Relaxed structures from a DFT study of Ta at the Σ13 (510)[001] symmetric tilt grain boundary in bcc Mo

They can include metastable forms and reference structures, such as a clean host or a free molecule. Learned potentials proposed many of the starting structures, and made any amorphous part.

A periodic cell (Mo125Ta), relaxed in r2SCAN with the first 18 atoms held:
126
Lattice="4.7262 8.0329 0 -4.7262 8.0329 0 0 0 26.3832" pbc="T T T"
Mo -3.151 6.823 0
Mo 0 6.823 0
Mo 3.151 6.823 0
Mo -3.151 9.971 0
Mo 0 9.97 0
Mo 3.151 9.97 0
Mo 0 3.778 1.269
Mo -1.575 11.81 1.269
Mo 1.575 11.81 1.269
Mo 0 0.577 1.606
Mo -1.575 8.61 1.606
Mo 1.575 8.61 1.606
Mo 0 0.577 24.777
Mo -1.575 8.61 24.777
Mo 1.575 8.61 24.777
Mo 0 3.778 25.114
Mo -1.575 11.81 25.114
Mo 1.575 11.81 25.114
Mo -1.576 5.63 2.191
Mo 1.575 5.63 2.191
Mo -0.001 13.663 2.191
Mo -3.152 10.492 2.974
Mo -0.001 10.492 2.975
Mo 3.15 10.493 2.974
Mo -3.152 7.408 3.452
Mo -0.001 7.408 3.451
Mo 3.15 7.409 3.451
Mo -0.002 4.347 4.168
Mo -1.577 12.38 4.168
Mo 1.574 12.38 4.167
Mo -0.002 1.223 4.735
Mo -1.577 9.256 4.735
Mo 1.574 9.257 4.737
Mo -1.578 6.181 5.326
Mo 1.573 6.181 5.327
Mo -0.002 14.214 5.326
Mo -1.579 3.085 5.987
Mo 1.572 3.083 5.984
Mo -0.004 11.117 5.987
Mo -3.154 8.033 6.591
Mo -0.003 8.032 6.59
Mo 3.147 8.032 6.59
Mo -0.004 4.949 7.198
Mo -1.579 12.982 7.198
Mo 1.572 12.982 7.197
Mo -0.006 1.849 7.848
Mo -1.58 9.882 7.847
Mo 1.57 9.884 7.855
Mo -1.58 6.806 8.444
Mo 1.571 6.808 8.448
Mo -0.005 14.839 8.443
Mo -1.58 3.686 9.02
Mo 1.57 3.687 9.008
Mo -0.006 11.719 9.019
Mo -3.156 8.654 9.734
Mo -0.003 8.655 9.725
Mo 3.143 8.655 9.726
Mo -3.158 5.568 10.212
Mo -0.008 5.578 10.213
Mo 3.146 5.578 10.213
Mo -0.02 2.412 10.96
Mo -1.574 10.445 10.958
Mo 1.566 10.432 10.992
Mo -1.566 7.446 11.571
Mo 1.574 7.455 11.585
Mo -0.013 15.478 11.571
Mo -1.594 4.249 11.93
Mo 1.562 4.242 11.914
Mo -0.01 12.281 11.929
Mo -3.149 6.111 13.192
Mo 0.006 6.085 13.192
Mo 3.149 6.085 13.192
Mo -0.001 9.242 13.192
Mo 3.153 9.241 13.191
Ta -3.15 9.303 13.192
Mo -1.563 4.249 14.455
Mo 1.591 4.243 14.471
Mo 0.021 12.283 14.455
Mo -1.556 7.446 14.813
Mo 1.584 7.454 14.799
Mo -0.003 15.478 14.813
Mo 0 2.412 15.424
Mo -1.553 10.445 15.423
Mo 1.588 10.432 15.391
Mo -3.141 5.567 16.172
Mo 0.008 5.577 16.171
Mo 3.162 5.577 16.171
Mo -3.143 8.653 16.649
Mo 0.01 8.653 16.658
Mo 3.156 8.654 16.658
Mo -1.567 3.686 17.365
Mo 1.583 3.686 17.376
Mo 0.007 11.718 17.365
Mo -1.569 6.808 17.941
Mo 1.582 6.81 17.937
Mo 0.006 14.841 17.941
Mo 0.006 1.849 18.536
Mo -1.569 9.883 18.536
Mo 1.581 9.884 18.528
Mo 0.005 4.949 19.185
Mo -1.569 12.982 19.185
Mo 1.581 12.982 19.186
Mo -3.145 8.032 19.793
Mo 0.006 8.032 19.794
Mo 3.157 8.032 19.794
Mo -1.569 3.084 20.398
Mo 1.581 3.083 20.401
Mo 0.005 11.117 20.398
Mo -1.57 6.18 21.058
Mo 1.581 6.18 21.058
Mo 0.005 14.213 21.058
Mo 0.005 1.222 21.647
Mo -1.571 9.255 21.647
Mo 1.58 9.255 21.646
Mo 0.004 4.347 22.215
Mo -1.571 12.38 22.215
Mo 1.579 12.38 22.216
Mo -3.148 7.41 22.932
Mo 0.003 7.409 22.933
Mo 3.154 7.41 22.933
Mo -3.148 10.493 23.41
Mo 0.003 10.493 23.409
Mo 3.154 10.493 23.409
Mo -1.574 5.63 24.193
Mo 1.577 5.63 24.192
Mo 0.001 13.663 24.193

A periodic cell (Mo125Ta), relaxed in r2SCAN with the first 18 atoms held:
126
Lattice="4.7262 8.0329 0 -4.7262 8.0329 0 0 0 26.3832" pbc="T T T"
Mo -3.151 6.823 0
Mo 0 6.823 0
Mo 3.151 6.823 0
Mo -3.151 9.971 0
Mo 0 9.97 0
Mo 3.151 9.97 0
Mo 0 3.778 1.269
Mo -1.575 11.81 1.269
Mo 1.575 11.81 1.269
Mo 0 0.577 1.606
Mo -1.575 8.61 1.606
Mo 1.575 8.61 1.606
Mo 0 0.577 24.777
Mo -1.575 8.61 24.777
Mo 1.575 8.61 24.777
Mo 0 3.778 25.114
Mo -1.575 11.81 25.114
Mo 1.575 11.81 25.114
Mo -1.577 5.631 2.191
Mo 1.575 5.631 2.191
Mo 0 13.663 2.191
Mo -3.152 10.494 2.974
Mo -0.001 10.493 2.976
Mo 3.15 10.493 2.976
Mo -3.151 7.41 3.453
Mo 0 7.41 3.452
Mo 3.15 7.41 3.452
Mo -0.002 4.348 4.167
Mo -1.576 12.381 4.167
Mo 1.574 12.381 4.169
Mo -0.001 1.226 4.738
Mo -1.576 9.259 4.739
Mo 1.574 9.258 4.735
Mo -1.577 6.184 5.327
Mo 1.574 6.185 5.325
Mo -0.002 14.216 5.327
Mo -1.578 3.089 5.988
Mo 1.573 3.09 5.986
Mo -0.003 11.121 5.988
Mo -3.153 8.037 6.593
Mo -0.003 8.035 6.588
Mo 3.148 8.035 6.588
Mo -0.003 4.95 7.195
Mo -1.578 12.983 7.195
Mo 1.573 12.985 7.199
Mo 1.571 9.889 7.849
Mo -0.003 1.855 7.86
Mo -1.58 9.887 7.86
Mo -1.581 6.812 8.446
Mo 1.572 6.809 8.448
Mo -0.001 14.845 8.445
Mo -1.577 3.7 9.02
Mo 1.571 3.687 9.018
Mo -0.006 11.733 9.019
Mo -3.155 8.659 9.736
Mo -0.018 8.671 9.712
Mo 3.161 8.671 9.711
Mo -3.156 5.576 10.216
Mo -0.014 5.569 10.206
Mo 3.154 5.568 10.206
Mo -0.003 2.405 11
Mo -1.587 10.437 10.999
Mo 1.567 10.45 10.979
Mo -1.576 7.452 11.588
Ta 1.575 7.486 11.593
Mo -0.001 15.486 11.588
Mo -1.587 4.245 11.93
Mo 1.565 4.266 11.922
Mo -0.012 12.279 11.929
Mo -3.149 6.096 13.192
Mo -0.011 6.07 13.21
Mo 3.166 6.071 13.21
Mo -3.15 9.247 13.185
Mo -0.016 9.253 13.244
Mo 3.167 9.253 13.244
Mo 1.588 4.243 14.46
Mo -1.568 4.255 14.47
Mo 0.02 12.288 14.468
Mo 1.583 7.445 14.806
Mo -1.57 7.453 14.805
Mo 0.01 15.485 14.805
Mo 0.009 2.4 15.388
Mo -1.564 10.433 15.388
Mo 1.586 10.431 15.396
Mo -3.143 5.572 16.175
Mo 0.008 5.566 16.18
Mo 3.158 5.566 16.18
Mo -3.144 8.654 16.651
Mo 0.007 8.651 16.654
Mo 3.157 8.651 16.654
Mo -1.569 3.684 17.37
Mo 1.582 3.683 17.368
Mo 0.006 11.717 17.369
Mo -1.569 6.808 17.939
Mo 1.581 6.806 17.939
Mo 0.005 14.841 17.939
Mo 0.004 1.849 18.526
Mo -1.57 9.882 18.526
Mo 1.58 9.881 18.527
Mo 0.005 4.945 19.188
Mo -1.571 12.978 19.187
Mo 1.58 12.978 19.187
Mo -3.146 8.031 19.792
Mo 0.005 8.03 19.792
Mo 3.156 8.03 19.793
Mo -1.57 3.082 20.398
Mo 1.581 3.083 20.398
Mo 0.005 11.115 20.398
Mo -1.571 6.179 21.058
Mo 1.58 6.179 21.058
Mo 0.005 14.212 21.057
Mo 0.004 1.221 21.645
Mo -1.572 9.254 21.645
Mo 1.579 9.254 21.645
Mo 0.003 4.345 22.215
Mo -1.572 12.378 22.215
Mo 1.579 12.378 22.215
Mo -3.148 7.409 22.932
Mo 0.003 7.409 22.931
Mo 3.153 7.409 22.931
Mo -3.148 10.492 23.409
Mo 0.003 10.492 23.408
Mo 3.153 10.492 23.409
Mo -1.574 5.63 24.193
Mo 1.577 5.63 24.192
Mo 0.001 13.662 24.192

A periodic cell (Mo125Ta), relaxed in r2SCAN with the first 18 atoms held:
126
Lattice="4.7262 8.0329 0 -4.7262 8.0329 0 0 0 26.3832" pbc="T T T"
Mo -3.151 6.823 0
Mo 0 6.823 0
Mo 3.151 6.823 0
Mo -3.151 9.971 0
Mo 0 9.97 0
Mo 3.151 9.97 0
Mo 0 3.778 1.269
Mo -1.575 11.81 1.269
Mo 1.575 11.81 1.269
Mo 0 0.577 1.606
Mo -1.575 8.61 1.606
Mo 1.575 8.61 1.606
Mo 0 0.577 24.777
Mo -1.575 8.61 24.777
Mo 1.575 8.61 24.777
Mo 0 3.778 25.114
Mo -1.575 11.81 25.114
Mo 1.575 11.81 25.114
Mo -1.576 5.63 2.192
Mo 1.575 5.63 2.193
Mo -0.001 13.663 2.192
Mo -3.151 10.492 2.974
Mo -0.001 10.492 2.977
Mo 3.151 10.492 2.977
Mo -3.151 7.409 3.451
Mo -0.001 7.409 3.453
Mo 3.15 7.409 3.453
Mo -0.001 4.347 4.17
Mo -1.577 12.38 4.17
Mo 1.574 12.38 4.168
Mo -0.001 1.223 4.737
Mo -1.577 9.256 4.737
Mo 1.574 9.258 4.74
Mo -1.577 6.18 5.327
Mo 1.574 6.181 5.331
Mo -0.002 14.213 5.327
Mo -1.578 3.083 5.991
Mo 1.573 3.085 5.985
Mo -0.003 11.116 5.991
Mo -3.154 8.03 6.592
Mo 0 8.033 6.592
Mo 3.145 8.033 6.592
Mo -0.003 4.953 7.201
Mo -1.578 12.986 7.201
Mo 1.573 12.975 7.199
Mo -0.014 1.859 7.85
Mo -1.569 9.893 7.85
Mo 1.571 9.882 7.862
Mo -1.569 6.796 8.442
Mo -0.014 14.829 8.441
Mo 1.572 6.809 8.452
Mo -1.581 3.684 9.024
Mo 1.571 3.689 9.022
Mo -0.003 11.717 9.024
Ta -3.155 8.66 9.749
Mo -0.004 8.655 9.741
Mo 3.146 8.655 9.741
Mo -3.157 5.568 10.216
Mo -0.004 5.568 10.219
Mo 3.143 5.568 10.219
Mo -0.023 2.417 11.02
Mo -1.568 10.45 11.019
Mo 1.567 10.433 10.999
Mo -1.56 7.437 11.6
Mo 1.575 7.454 11.588
Mo -0.017 15.47 11.6
Mo -1.597 4.255 11.932
Mo 1.563 4.263 11.933
Mo -0.005 12.287 11.932
Mo -3.149 6.097 13.204
Mo 0.004 6.096 13.199
Mo 3.151 6.096 13.199
Mo 0.002 9.246 13.201
Mo 3.149 9.246 13.2
Mo -3.151 9.25 13.174
Mo 1.59 4.244 14.466
Mo -1.559 4.251 14.464
Mo 0.015 12.284 14.464
Mo -1.567 7.454 14.807
Mo 1.583 7.454 14.804
Mo 0.007 15.486 14.807
Mo 0.01 2.399 15.389
Mo -1.563 10.432 15.39
Mo 1.587 10.433 15.39
Mo -3.142 5.57 16.174
Mo 0.008 5.57 16.172
Mo 3.159 5.57 16.172
Mo -3.144 8.653 16.651
Mo 0.006 8.653 16.653
Mo 3.158 8.653 16.653
Mo -1.569 3.684 17.367
Mo 1.582 3.684 17.367
Mo 0.007 11.717 17.367
Mo -1.569 6.808 17.937
Mo 1.581 6.808 17.936
Mo 0.006 14.841 17.937
Mo 0.005 1.85 18.525
Mo -1.57 9.883 18.525
Mo 1.581 9.883 18.526
Mo 0.005 4.947 19.184
Mo -1.57 12.979 19.184
Mo 1.58 12.979 19.185
Mo -3.146 8.031 19.79
Mo 0.005 8.031 19.791
Mo 3.156 8.031 19.791
Mo -1.57 3.083 20.397
Mo 1.581 3.083 20.397
Mo 0.005 11.116 20.397
Mo -1.57 6.18 21.056
Mo 1.581 6.18 21.056
Mo 0.005 14.213 21.056
Mo 0.004 1.221 21.644
Mo -1.571 9.254 21.644
Mo 1.58 9.254 21.644
Mo 0.004 4.346 22.214
Mo -1.572 12.379 22.214
Mo 1.579 12.379 22.215
Mo -3.148 7.409 22.93
Mo 0.003 7.409 22.93
Mo 3.154 7.409 22.93
Mo -3.148 10.492 23.408
Mo 0.003 10.492 23.408
Mo 3.154 10.492 23.408
Mo -1.574 5.63 24.192
Mo 1.577 5.63 24.192
Mo 0.001 13.663 24.192

A periodic cell (Mo125Ta), relaxed in r2SCAN with the first 18 atoms held:
126
Lattice="4.7262 8.0329 0 -4.7262 8.0329 0 0 0 26.3832" pbc="T T T"
Mo -3.151 6.823 0
Mo 0 6.823 0
Mo 3.151 6.823 0
Mo -3.151 9.971 0
Mo 0 9.97 0
Mo 3.151 9.97 0
Mo 0 3.778 1.269
Mo -1.575 11.81 1.269
Mo 1.575 11.81 1.269
Mo 0 0.577 1.606
Mo -1.575 8.61 1.606
Mo 1.575 8.61 1.606
Mo 0 0.577 24.777
Mo -1.575 8.61 24.777
Mo 1.575 8.61 24.777
Mo 0 3.778 25.114
Mo -1.575 11.81 25.114
Mo 1.575 11.81 25.114
Mo -1.576 5.63 2.192
Mo 1.575 5.63 2.192
Mo -0.001 13.664 2.189
Mo -3.152 10.493 2.975
Mo -0.001 10.493 2.976
Mo 3.15 10.493 2.975
Mo -3.151 7.409 3.453
Mo 0 7.409 3.454
Mo 3.15 7.409 3.453
Mo -0.001 4.347 4.169
Mo -1.577 12.38 4.17
Mo 1.575 12.38 4.17
Mo -0.001 1.226 4.738
Mo -1.576 9.258 4.738
Mo 1.575 9.258 4.738
Mo -1.577 6.183 5.33
Mo 1.574 6.183 5.33
Mo -0.002 14.216 5.326
Mo -1.578 3.086 5.986
Mo 1.573 3.086 5.986
Mo -0.003 11.12 5.988
Mo -3.153 8.033 6.591
Mo -0.002 8.036 6.594
Mo 3.148 8.033 6.592
Mo -0.002 4.951 7.198
Mo -1.579 12.981 7.2
Mo 1.574 12.981 7.2
Mo -0.004 1.855 7.861
Mo -1.578 9.886 7.856
Mo 1.571 9.886 7.856
Mo -0.003 14.84 8.444
Mo -1.578 6.815 8.45
Mo 1.571 6.815 8.451
Mo -1.583 3.693 9.017
Mo 1.575 3.693 9.017
Mo -0.004 11.721 9.017
Mo -3.146 8.647 9.726
Mo 3.139 8.647 9.727
Mo -0.004 8.66 9.736
Mo -3.158 5.575 10.211
Mo -0.005 5.571 10.22
Mo 3.149 5.575 10.21
Ta -0.007 2.397 11.035
Mo -1.584 10.442 10.997
Mo 1.57 10.442 10.997
Mo -1.573 7.464 11.59
Mo 1.573 7.465 11.591
Mo 0 15.475 11.585
Mo -1.624 4.302 11.942
Mo 1.603 4.303 11.941
Mo -0.011 12.281 11.921
Mo -3.152 6.091 13.196
Mo 0.002 6.104 13.198
Mo 3.156 6.089 13.196
Mo -3.135 9.219 13.212
Mo 3.135 9.217 13.214
Mo 0 9.255 13.19
Mo -1.552 4.247 14.469
Mo 1.58 4.246 14.47
Mo 0.014 12.28 14.46
Mo -1.569 7.456 14.803
Mo 1.584 7.455 14.803
Mo 0.007 15.48 14.807
Mo 0.01 2.388 15.392
Mo -1.564 10.434 15.393
Mo 1.585 10.433 15.392
Mo -3.143 5.568 16.171
Mo 0.008 5.571 16.174
Mo 3.158 5.568 16.171
Mo -3.144 8.653 16.653
Mo 0.006 8.654 16.652
Mo 3.157 8.653 16.653
Mo -1.568 3.685 17.366
Mo 1.581 3.685 17.367
Mo 0.007 11.717 17.367
Mo -1.57 6.808 17.937
Mo 1.581 6.808 17.937
Mo 0.006 14.84 17.937
Mo 0.005 1.85 18.524
Mo -1.571 9.883 18.526
Mo 1.581 9.883 18.526
Mo 0.005 4.946 19.185
Mo -1.57 12.979 19.184
Mo 1.58 12.979 19.184
Mo -3.146 8.031 19.791
Mo 0.005 8.031 19.791
Mo 3.156 8.031 19.791
Mo -1.57 3.083 20.396
Mo 1.581 3.083 20.396
Mo 0.005 11.116 20.397
Mo -1.57 6.18 21.056
Mo 1.581 6.18 21.056
Mo 0.005 14.212 21.056
Mo 0.004 1.221 21.644
Mo -1.571 9.254 21.645
Mo 1.579 9.254 21.645
Mo 0.003 4.346 22.214
Mo -1.572 12.379 22.214
Mo 1.579 12.379 22.214
Mo -3.148 7.409 22.931
Mo 0.003 7.409 22.931
Mo 3.153 7.409 22.931
Mo -3.148 10.492 23.408
Mo 0.003 10.492 23.408
Mo 3.153 10.492 23.408
Mo -1.574 5.63 24.192
Mo 1.577 5.63 24.192
Mo 0.001 13.663 24.192

A periodic cell (Mo125Ta), relaxed in r2SCAN with the first 18 atoms held:
126
Lattice="4.7262 8.0329 0 -4.7262 8.0329 0 0 0 26.3832" pbc="T T T"
Mo -3.151 6.823 0
Mo 0 6.823 0
Mo 3.151 6.823 0
Mo -3.151 9.971 0
Mo 0 9.97 0
Mo 3.151 9.97 0
Mo 0 3.778 1.269
Mo -1.575 11.81 1.269
Mo 1.575 11.81 1.269
Mo 0 0.577 1.606
Mo -1.575 8.61 1.606
Mo 1.575 8.61 1.606
Mo 0 0.577 24.777
Mo -1.575 8.61 24.777
Mo 1.575 8.61 24.777
Mo 0 3.778 25.114
Mo -1.575 11.81 25.114
Mo 1.575 11.81 25.114
Mo -1.576 5.631 2.192
Mo 1.575 5.63 2.192
Mo -0.001 13.664 2.193
Mo -3.151 10.493 2.975
Mo -0.001 10.493 2.976
Mo 3.15 10.492 2.975
Mo -3.151 7.409 3.454
Mo 0 7.409 3.451
Mo 3.15 7.409 3.454
Mo -0.001 4.348 4.166
Mo -1.577 12.381 4.168
Mo 1.574 12.381 4.169
Mo -0.001 1.226 4.736
Mo -1.576 9.259 4.74
Mo 1.575 9.258 4.74
Mo -1.576 6.182 5.326
Mo 1.573 6.182 5.326
Mo -0.002 14.217 5.331
Mo -1.578 3.086 5.985
Mo 1.573 3.086 5.985
Mo -0.003 11.12 5.989
Mo -3.154 8.035 6.596
Mo -0.002 8.034 6.588
Mo 3.149 8.034 6.596
Mo -0.002 4.947 7.196
Mo -1.575 12.984 7.198
Mo 1.571 12.983 7.198
Mo -0.003 1.847 7.857
Mo -1.579 9.891 7.861
Mo 1.572 9.891 7.861
Mo -1.591 6.821 8.436
Mo 1.584 6.822 8.436
Mo -0.003 14.843 8.454
Mo -1.591 3.675 9.013
Mo 1.583 3.675 9.013
Mo -0.004 11.725 9.02
Mo -3.157 8.658 9.739
Mo -0.004 8.662 9.737
Mo 3.15 8.658 9.739
Mo -3.157 5.57 10.22
Ta -0.005 5.575 10.219
Mo 3.147 5.57 10.22
Mo -0.008 2.407 10.995
Mo -1.581 10.436 10.995
Mo 1.565 10.435 10.995
Mo -1.586 7.465 11.6
Mo 1.585 7.465 11.6
Mo 0 15.491 11.591
Mo -0.011 12.286 11.927
Mo -1.6 4.233 11.951
Mo 1.577 4.233 11.952
Mo -3.151 6.095 13.199
Mo 0.002 6.098 13.202
Mo 3.156 6.095 13.199
Mo -3.147 9.241 13.197
Mo 3.148 9.241 13.198
Mo 0 9.254 13.202
Mo -1.562 4.257 14.476
Mo 1.59 4.256 14.476
Mo 0.014 12.286 14.462
Mo -1.568 7.453 14.808
Mo 1.583 7.453 14.809
Mo 0.007 15.487 14.804
Mo 0.011 2.399 15.392
Mo -1.564 10.432 15.39
Mo 1.585 10.433 15.39
Mo -3.144 5.572 16.175
Mo 0.008 5.572 16.179
Mo 3.16 5.572 16.175
Mo -3.144 8.655 16.651
Mo 0.006 8.654 16.653
Mo 3.157 8.655 16.651
Mo -1.569 3.686 17.369
Mo 1.582 3.686 17.369
Mo 0.007 11.717 17.367
Mo -1.57 6.81 17.939
Mo 1.582 6.81 17.939
Mo 0.006 14.842 17.938
Mo 0.005 1.851 18.527
Mo -1.57 9.883 18.526
Mo 1.58 9.883 18.526
Mo 0.005 4.947 19.188
Mo -1.57 12.98 19.186
Mo 1.58 12.98 19.186
Mo -3.146 8.032 19.792
Mo 0.005 8.032 19.792
Mo 3.155 8.032 19.791
Mo -1.57 3.083 20.397
Mo 1.581 3.083 20.398
Mo 0.005 11.117 20.397
Mo -1.571 6.18 21.057
Mo 1.58 6.18 21.057
Mo 0.005 14.213 21.057
Mo 0.004 1.222 21.645
Mo -1.571 9.255 21.645
Mo 1.579 9.255 21.645
Mo 0.003 4.346 22.215
Mo -1.572 12.379 22.215
Mo 1.579 12.379 22.215
Mo -3.148 7.41 22.931
Mo 0.003 7.41 22.932
Mo 3.153 7.41 22.931
Mo -3.148 10.493 23.408
Mo 0.003 10.493 23.408
Mo 3.154 10.493 23.408
Mo -1.574 5.63 24.193
Mo 1.577 5.63 24.193
Mo 0.001 13.663 24.192

A periodic cell (Mo125Ta), relaxed in r2SCAN with the first 18 atoms held:
126
Lattice="4.7262 8.0329 0 -4.7262 8.0329 0 0 0 26.3832" pbc="T T T"
Mo -3.151 6.823 0
Mo 0 6.823 0
Mo 3.151 6.823 0
Mo -3.151 9.971 0
Mo 0 9.97 0
Mo 3.151 9.97 0
Mo 0 3.778 1.269
Mo -1.575 11.81 1.269
Mo 1.575 11.81 1.269
Mo 0 0.577 1.606
Mo -1.575 8.61 1.606
Mo 1.575 8.61 1.606
Mo 0 0.577 24.777
Mo -1.575 8.61 24.777
Mo 1.575 8.61 24.777
Mo 0 3.778 25.114
Mo -1.575 11.81 25.114
Mo 1.575 11.81 25.114
Mo -1.576 5.63 2.192
Mo 1.575 5.63 2.192
Mo 0 13.663 2.192
Mo -3.151 10.492 2.976
Mo -0.001 10.492 2.976
Mo 3.15 10.492 2.976
Mo -3.151 7.409 3.453
Mo 0 7.408 3.453
Mo 3.151 7.409 3.453
Mo -0.001 4.346 4.168
Mo -1.576 12.379 4.168
Mo 1.575 12.379 4.168
Mo -0.001 1.223 4.737
Mo -1.576 9.256 4.738
Mo 1.575 9.256 4.738
Mo -1.576 6.18 5.328
Mo 1.574 6.18 5.328
Mo -0.001 14.213 5.328
Mo -1.578 3.083 5.988
Mo 1.573 3.083 5.988
Mo -0.002 11.116 5.988
Mo -3.152 8.032 6.594
Mo -0.002 8.03 6.591
Mo 3.149 8.032 6.594
Mo -0.002 4.947 7.197
Mo -1.578 12.979 7.198
Mo 1.574 12.979 7.198
Mo -0.003 1.851 7.855
Mo -1.578 9.882 7.858
Mo 1.572 9.882 7.857
Mo -1.578 6.805 8.446
Mo 1.572 6.805 8.446
Mo -0.003 14.841 8.449
Mo -1.579 3.685 9.019
Mo 1.572 3.685 9.019
Mo -0.003 11.719 9.018
Mo -3.155 8.655 9.735
Mo -0.003 8.653 9.725
Mo 3.148 8.655 9.735
Mo -3.158 5.57 10.211
Mo -0.004 5.564 10.211
Mo 3.15 5.57 10.211
Mo -0.006 2.396 10.995
Mo -1.579 10.437 10.988
Mo 1.567 10.437 10.987
Mo -1.592 7.465 11.562
Mo 1.593 7.466 11.563
Mo 0 15.486 11.585
Mo -1.6 4.236 11.927
Mo 1.582 4.237 11.925
Mo -0.01 12.285 11.924
Mo -3.151 6.094 13.192
Ta 0.002 6.095 13.192
Mo 3.156 6.094 13.192
Mo -3.151 9.249 13.192
Mo 3.152 9.249 13.192
Mo 0.001 9.253 13.19
Mo -1.58 4.237 14.46
Mo 1.602 4.237 14.459
Mo 0.012 12.284 14.461
Mo -1.586 7.466 14.821
Mo 1.599 7.465 14.821
Mo 0.007 15.486 14.799
Mo 0.009 2.395 15.387
Mo -1.564 10.437 15.396
Mo 1.582 10.437 15.396
Mo -3.148 5.569 16.174
Mo 0.007 5.563 16.173
Mo 3.161 5.569 16.173
Mo -3.146 8.654 16.648
Mo 3.157 8.653 16.649
Mo 0.005 8.652 16.658
Mo -1.57 3.684 17.366
Mo 1.581 3.685 17.366
Mo 0.006 11.719 17.366
Mo -1.57 6.807 17.939
Mo 1.579 6.807 17.938
Mo 0.005 14.843 17.936
Mo 0.004 1.852 18.528
Mo -1.571 9.883 18.526
Mo 1.579 9.883 18.526
Mo 0.004 4.948 19.186
Mo -1.572 12.98 19.185
Mo 1.58 12.98 19.185
Mo -3.147 8.032 19.79
Mo 0.004 8.03 19.793
Mo 3.155 8.032 19.79
Mo -1.571 3.083 20.396
Mo 1.58 3.083 20.396
Mo 0.004 11.116 20.397
Mo -1.571 6.18 21.056
Mo 1.579 6.18 21.056
Mo 0.004 14.213 21.056
Mo 0.003 1.222 21.645
Mo -1.572 9.255 21.645
Mo 1.579 9.255 21.645
Mo 0.003 4.346 22.215
Mo -1.573 12.38 22.215
Mo 1.578 12.379 22.215
Mo -3.148 7.41 22.931
Mo 0.002 7.409 22.931
Mo 3.153 7.41 22.931
Mo -3.149 10.493 23.408
Mo 0.002 10.493 23.408
Mo 3.153 10.493 23.408
Mo -1.575 5.63 24.192
Mo 1.577 5.63 24.191
Mo 0.001 13.663 24.192

A slab (Mo125Ta), relaxed in r2SCAN with the first 18 atoms held:
126
Lattice="4.7262 8.0329 0 -4.7262 8.0329 0 0 0 38.15" pbc="T T F"
Mo -0.001 0.581 16.855
Mo -1.576 8.614 16.855
Mo 1.574 8.614 16.855
Mo -0.001 3.778 17.191
Mo -1.576 11.811 17.191
Mo 1.574 11.811 17.191
Mo -3.152 6.834 18.464
Mo -0.001 6.834 18.464
Mo 3.15 6.834 18.464
Mo -3.152 9.975 18.459
Mo -0.001 9.975 18.459
Mo 3.15 9.975 18.459
Mo -0.001 3.777 19.731
Mo -1.576 11.81 19.731
Mo 1.574 11.81 19.731
Mo -0.001 0.579 20.065
Mo -1.576 8.612 20.065
Mo 1.574 8.612 20.065
Mo -1.575 4.23 6.487
Mo 1.577 4.247 6.48
Mo 0.003 12.262 6.487
Mo -1.591 7.416 7.097
Mo 1.576 7.422 7.098
Mo 0.019 15.45 7.097
Mo -0.014 2.534 7.488
Mo -1.559 10.567 7.489
Mo 1.577 10.574 7.515
Mo -3.15 5.587 8.11
Mo -0.007 5.594 8.103
Mo 3.16 5.594 8.103
Mo -3.15 8.644 8.726
Mo 0.004 8.645 8.726
Mo 3.149 8.645 8.726
Mo -1.577 3.7 9.399
Ta 1.577 3.708 9.39
Mo 0.003 11.733 9.399
Mo -1.575 6.801 10.043
Mo 0.002 14.834 10.043
Mo 1.576 6.809 10.052
Mo -0.015 1.835 10.625
Mo -1.559 9.868 10.625
Mo 1.576 9.886 10.61
Mo -0.011 4.966 11.238
Mo -1.563 12.999 11.238
Mo 1.576 12.987 11.22
Mo -3.15 8.031 11.867
Mo 0 8.042 11.864
Mo 3.152 8.042 11.864
Mo -1.578 3.095 12.464
Mo 1.576 3.091 12.46
Mo 0.004 11.128 12.464
Mo -1.575 6.186 13.133
Mo 1.576 6.185 13.144
Mo 0.001 14.219 13.133
Mo 0 1.231 13.722
Mo -1.575 9.264 13.722
Mo 1.576 9.266 13.715
Mo 0 4.353 14.28
Mo -1.576 12.386 14.28
Mo 1.576 12.387 14.276
Mo -3.151 7.416 15.007
Mo 0 7.416 15.004
Mo 3.151 7.416 15.004
Mo -3.151 10.499 15.478
Mo -0.001 10.498 15.479
Mo 3.151 10.498 15.479
Mo -1.576 5.632 16.265
Mo 1.575 5.633 16.272
Mo -0.001 13.665 16.265
Mo -1.576 5.633 20.657
Mo 1.575 5.632 20.657
Mo 0 13.666 20.657
Mo -3.151 10.504 21.437
Mo 0 10.504 21.438
Mo 3.15 10.504 21.437
Mo -3.151 7.417 21.91
Mo 0 7.417 21.91
Mo 3.151 7.417 21.91
Mo 0 4.357 22.64
Mo -1.575 12.39 22.641
Mo 1.576 12.389 22.64
Mo 0 1.237 23.199
Mo -1.575 9.27 23.199
Mo 1.576 9.269 23.199
Mo -1.575 6.196 23.797
Mo 1.576 6.195 23.798
Mo 0 14.229 23.797
Mo -1.575 3.11 24.465
Mo 1.576 3.11 24.465
Mo 0.001 11.143 24.465
Mo -3.15 8.043 25.034
Mo 0.001 8.043 25.034
Mo 3.152 8.043 25.034
Mo 0.001 4.963 25.68
Mo -1.574 12.996 25.68
Mo 1.576 12.996 25.68
Mo 0.001 1.872 26.3
Mo -1.574 9.905 26.3
Mo 1.577 9.905 26.3
Mo -1.574 6.815 26.915
Mo 1.577 6.816 26.916
Mo 0.001 14.848 26.916
Mo -1.574 3.72 27.545
Mo 1.577 3.72 27.545
Mo 0.002 11.753 27.545
Mo -3.149 8.67 28.105
Mo 0.002 8.67 28.105
Mo 3.152 8.67 28.105
Mo -3.149 5.566 28.746
Mo 0.002 5.566 28.746
Mo 3.153 5.566 28.746
Mo 0.002 2.477 29.432
Mo -1.574 10.51 29.432
Mo 1.577 10.51 29.432
Mo -1.574 7.455 30.032
Mo 1.577 7.455 30.032
Mo 0.002 15.488 30.032
Mo -1.573 4.412 30.626
Mo 1.578 4.412 30.626
Mo 0.002 12.445 30.627
Mo -3.147 9.27 31.053
Mo 0.001 9.268 31.053
Mo 3.153 9.272 31.053
Mo -3.149 6.107 31.65
Mo 0.002 6.107 31.65
Mo 3.153 6.106 31.65
